Relaxed structures: Pnma SrH2(001) on P4mm BaTiO3(100)

2 cells of SrH2(001) on 3 of BaTiO3(100), with [010] along [010]; the film is strained by +3.8% and −4.2% in the plane and +0.3% along its normal. The learned potential PET-MAD placed the film on the substrate, for up to three pairs of terminations. DFT then relaxed up to 6 Å on each side of the interface, with the rest of the substrate held and the rest of the film rigid, and the same atoms of each slab alone.

The interface (15 Ba, 40 H, 45 O, 20 Sr and 15 Ti atoms), relaxed in r2SCAN+rVV10:
135
Lattice="3.9762 0 0 0 12.1137 0 0 0 50.4" pbc="T T F"
Ba 0.01 0.02 7.11
O 1.981 1.968 7.065
Ba 0.01 4.058 7.11
O 1.981 6.006 7.065
Ba 0.01 8.096 7.11
O 1.981 10.044 7.065
O 3.968 1.98 8.975
Ti 2.004 2.074 8.958
O 1.986 3.969 8.968
O 3.968 6.018 8.975
Ti 2.004 6.112 8.958
O 1.986 8.007 8.968
O 3.968 10.056 8.975
Ti 2.004 10.15 8.958
O 1.986 12.045 8.968
Ba 0.004 0.014 11.015
O 1.986 1.972 11.005
Ba 0.004 4.052 11.015
O 1.986 6.01 11.005
Ba 0.004 8.089 11.015
O 1.986 10.048 11.005
O 0 1.974 12.975
Ti 1.988 2.087 12.975
O 1.988 3.953 12.975
O 0 6.012 12.975
Ti 1.988 6.125 12.975
O 1.988 7.991 12.975
O 0 10.05 12.975
Ti 1.988 10.163 12.975
O 1.988 12.029 12.975
Ba 0 0.013 14.963
O 1.988 1.974 14.963
Ba 0 4.051 14.963
O 1.988 6.012 14.963
Ba 0 8.088 14.963
O 1.988 10.05 14.963
O 0 1.974 16.952
Ti 1.988 2.087 16.952
O 1.988 3.953 16.952
O 0 6.012 16.952
Ti 1.988 6.125 16.952
O 1.988 7.991 16.952
O 0 10.05 16.952
Ti 1.988 10.163 16.952
O 1.988 12.029 16.952
Ba 0 0.013 18.94
O 1.988 1.974 18.94
Ba 0 4.051 18.94
O 1.988 6.012 18.94
Ba 0 8.088 18.94
O 1.988 10.05 18.94
O 0.034 1.968 20.932
Ti 1.937 2.092 20.912
O 2.001 3.939 20.938
O 0.04 6.013 20.933
Ti 1.934 6.135 20.933
O 2.003 7.993 20.936
O 0.036 10.044 20.937
Ti 1.936 10.156 20.908
O 2.001 12.01 20.927
Ba 3.952 0.007 22.906
O 2.009 1.925 22.907
Ba 3.953 4.061 22.937
O 2.027 6.004 22.899
Ba 3.949 8.093 22.944
O 2.015 10.03 22.924
Ti 1.915 2.056 24.857
O 0.06 5.995 24.905
Ti 1.888 6.188 24.89
Ti 1.905 10.203 24.872
O 0.04 1.916 25.015
O 2 3.863 24.957
O 2.003 8.017 25.046
O 0.05 10.086 25.008
O 2.008 12.02 24.958
H 2.09 5.747 26.587
H 2.018 1.747 26.693
H 2.038 10.206 26.729
Sr 3.946 3.944 26.882
Sr 3.946 0.095 27.012
Sr 3.942 8.407 27.059
H 0.014 6.127 27.74
H 1.967 3.904 28.195
H 1.961 8.263 28.192
H 3.966 1.949 28.681
H 3.967 10.405 28.861
Sr 1.985 6.096 29.013
H 3.961 7.666 29.619
H 3.966 4.679 30.068
Sr 1.974 2.863 30.366
Sr 1.973 9.227 30.448
H 1.975 0.406 30.683
H 1.974 6.922 31.114
H 3.965 2.582 31.858
H 3.965 8.639 31.858
Sr 3.962 0.182 32.127
Sr 3.962 6.239 32.127
H 1.977 4.536 32.678
H 1.977 10.593 32.678
H 1.976 1.508 33.648
H 1.976 7.565 33.648
Sr 3.962 3.209 34.201
Sr 3.962 9.266 34.201
H 3.965 5.612 34.47
H 3.965 11.668 34.47
H 1.974 3.757 35.509
H 1.974 9.814 35.509
Sr 1.977 0.101 35.781
Sr 1.977 6.158 35.781
H 3.962 1.804 36.335
H 3.962 7.861 36.335
H 3.963 4.832 37.304
H 3.963 10.889 37.304
Sr 1.977 3.131 37.856
Sr 1.977 9.188 37.856
H 1.974 0.729 38.125
H 1.974 6.786 38.125
H 3.965 2.604 39.146
H 3.965 8.66 39.146
Sr 3.964 0.19 39.387
Sr 3.964 6.247 39.387
H 1.976 4.577 39.932
H 1.976 10.634 39.932
H 1.972 1.548 40.858
H 1.972 7.605 40.858
Sr 3.962 3.207 41.533
Sr 3.962 9.264 41.533
H 3.964 5.579 41.688
H 3.964 11.635 41.688
H 1.974 3.873 42.847
H 1.974 9.93 42.847
Sr 1.978 0.214 42.909
Sr 1.978 6.271 42.909
H 3.964 1.477 43.395
H 3.964 7.533 43.395

The strained slab of Pnma SrH2(001) alone (40 H and 20 Sr atoms), relaxed in r2SCAN+rVV10:
60
Lattice="3.9762 0 0 0 12.1137 0 0 0 30.24" pbc="T T F"
H 1.984 1.807 6.714
H 1.984 7.864 6.714
Sr 3.973 3.09 7.209
H 3.972 5.49 7.229
Sr 3.973 9.147 7.209
H 3.972 11.547 7.229
H 1.984 3.77 8.414
H 1.984 9.827 8.414
Sr 1.984 0.093 8.576
Sr 1.984 6.149 8.576
H 3.972 1.755 9.254
H 3.972 7.812 9.254
H 3.971 4.783 10.137
H 3.971 10.84 10.137
Sr 1.984 3.111 10.729
Sr 1.984 9.168 10.729
H 1.983 0.685 10.946
H 1.983 6.742 10.946
H 3.973 2.569 11.987
H 3.973 8.626 11.987
Sr 3.97 0.169 12.255
Sr 3.97 6.226 12.255
H 1.985 4.523 12.806
H 1.985 10.58 12.806
H 1.984 1.495 13.776
H 1.984 7.552 13.776
Sr 3.97 3.196 14.329
Sr 3.97 9.253 14.329
H 3.973 5.598 14.599
H 3.973 11.655 14.599
H 1.982 3.744 15.638
H 1.982 9.801 15.638
Sr 1.985 0.088 15.909
Sr 1.985 6.145 15.909
H 3.97 1.791 16.463
H 3.97 7.848 16.463
H 3.971 4.819 17.433
H 3.971 10.876 17.433
Sr 1.985 3.118 17.985
Sr 1.985 9.175 17.985
H 1.982 0.716 18.254
H 1.982 6.773 18.254
H 3.973 2.59 19.274
H 3.973 8.647 19.274
Sr 3.972 0.177 19.515
Sr 3.972 6.234 19.515
H 1.983 4.564 20.061
H 1.983 10.621 20.061
H 1.98 1.535 20.987
H 1.98 7.592 20.987
Sr 3.97 3.193 21.662
Sr 3.97 9.25 21.662
H 3.972 5.565 21.817
H 3.972 11.622 21.817
Sr 1.986 0.201 23.038
H 1.982 3.86 22.976
Sr 1.986 6.258 23.038
H 1.982 9.917 22.976
H 3.972 1.463 23.524
H 3.972 7.52 23.524

The interface (15 Ba, 40 H, 45 O, 20 Sr and 15 Ti atoms), relaxed in r2SCAN+rVV10:
135
Lattice="3.9762 0 0 0 12.1137 0 0 0 50.4" pbc="T T F"
O 0.096 1.929 6.771
O 2.035 3.887 6.793
O 0.096 5.967 6.771
O 2.035 7.925 6.793
O 0.096 10.005 6.771
O 2.035 11.963 6.793
Ti 1.912 2.096 6.903
Ti 1.912 6.134 6.903
Ti 1.912 10.172 6.903
Ba 3.957 0.009 8.704
Ba 3.957 4.047 8.704
Ba 3.957 8.085 8.704
O 2.011 1.966 8.783
O 2.011 6.004 8.783
O 2.011 10.042 8.783
O 0.048 1.962 10.771
Ti 1.919 2.101 10.788
O 2.007 3.935 10.773
O 0.048 6 10.771
Ti 1.919 6.139 10.788
O 2.007 7.973 10.773
O 0.048 10.038 10.771
Ti 1.919 10.177 10.788
O 2.007 12.011 10.773
Ba 0 0.013 12.757
O 1.988 1.974 12.757
Ba 0 4.051 12.757
O 1.988 6.012 12.757
Ba 0 8.088 12.757
O 1.988 10.05 12.757
O 0 1.974 14.745
Ti 1.988 2.087 14.745
O 1.988 3.953 14.745
O 0 6.012 14.745
Ti 1.988 6.125 14.745
O 1.988 7.991 14.745
O 0 10.05 14.745
Ti 1.988 10.163 14.745
O 1.988 12.029 14.745
Ba 0 0.013 16.733
O 1.988 1.974 16.733
Ba 0 4.051 16.733
O 1.988 6.012 16.733
Ba 0 8.088 16.733
O 1.988 10.05 16.733
O 0 1.974 18.721
Ti 1.988 2.087 18.721
O 1.988 3.953 18.721
O 0 6.012 18.721
Ti 1.988 6.125 18.721
O 1.988 7.991 18.721
O 0 10.05 18.721
Ti 1.988 10.163 18.721
O 1.988 12.029 18.721
O 1.989 10.04 20.645
Ba 3.974 0.046 20.671
O 1.994 2.005 20.733
Ba 3.969 4.032 20.73
O 1.994 5.973 20.727
Ba 3.972 8.067 20.661
O 1.992 7.977 22.628
O 0.002 10.101 22.596
Ti 1.985 10.182 22.634
O 1.996 12.069 22.68
O 0.029 1.974 22.796
Ti 1.941 2.052 22.808
O 0.028 5.999 22.766
Ti 1.946 6.106 22.76
O 1.999 3.956 22.856
Ba 3.97 8.19 24.449
O 1.988 10.016 24.472
Ba 3.97 11.972 24.602
O 2.003 1.838 24.745
Ba 3.956 4.045 24.749
O 2.001 6.173 24.761
H 0.004 2.662 27.014
H 0.003 8.384 27.06
Sr 1.992 6.88 27.249
H 1.995 11.13 27.199
Sr 1.992 1.479 27.259
H 1.995 4.409 27.372
H 0.005 0.573 28.487
H 0.004 6.32 28.468
Sr 0.005 10.263 28.658
Sr 0.005 4.055 28.932
H 1.992 8.472 29.313
H 1.993 2.503 29.553
H 1.993 5.448 30.243
H 1.993 11.495 30.267
Sr 0.005 7.18 30.804
Sr 0.006 1.058 30.878
H 0.004 9.591 31.043
H 0.004 3.461 31.195
H 1.995 1.612 32.131
H 1.995 7.669 32.131
Sr 1.992 4.012 32.4
Sr 1.992 10.069 32.4
H 0.006 5.715 32.951
H 0.006 11.771 32.951
H 0.006 2.686 33.92
H 0.006 8.743 33.92
Sr 1.992 0.985 34.474
Sr 1.992 7.042 34.474
H 1.995 4.639 34.743
H 1.995 10.696 34.743
H 0.004 0.437 35.782
H 0.004 6.494 35.782
Sr 0.006 4.093 36.053
Sr 0.006 10.15 36.053
H 1.992 2.39 36.608
H 1.992 8.447 36.608
H 1.993 5.419 37.577
H 1.993 11.476 37.577
Sr 0.007 1.063 38.129
Sr 0.007 7.12 38.129
H 0.004 3.465 38.398
H 0.004 9.522 38.398
H 1.995 1.591 39.418
H 1.995 7.647 39.418
Sr 1.994 4.004 39.66
Sr 1.994 10.061 39.66
H 0.005 5.674 40.205
H 0.005 11.731 40.205
H 0.002 2.646 41.131
H 0.002 8.703 41.131
Sr 1.992 0.988 41.806
Sr 1.992 7.044 41.806
H 1.994 4.672 41.961
H 1.994 10.729 41.961
H 0.004 0.321 43.12
H 0.004 6.378 43.12
Sr 0.008 3.98 43.182
Sr 0.008 10.037 43.182
H 1.994 2.718 43.668
H 1.994 8.774 43.668
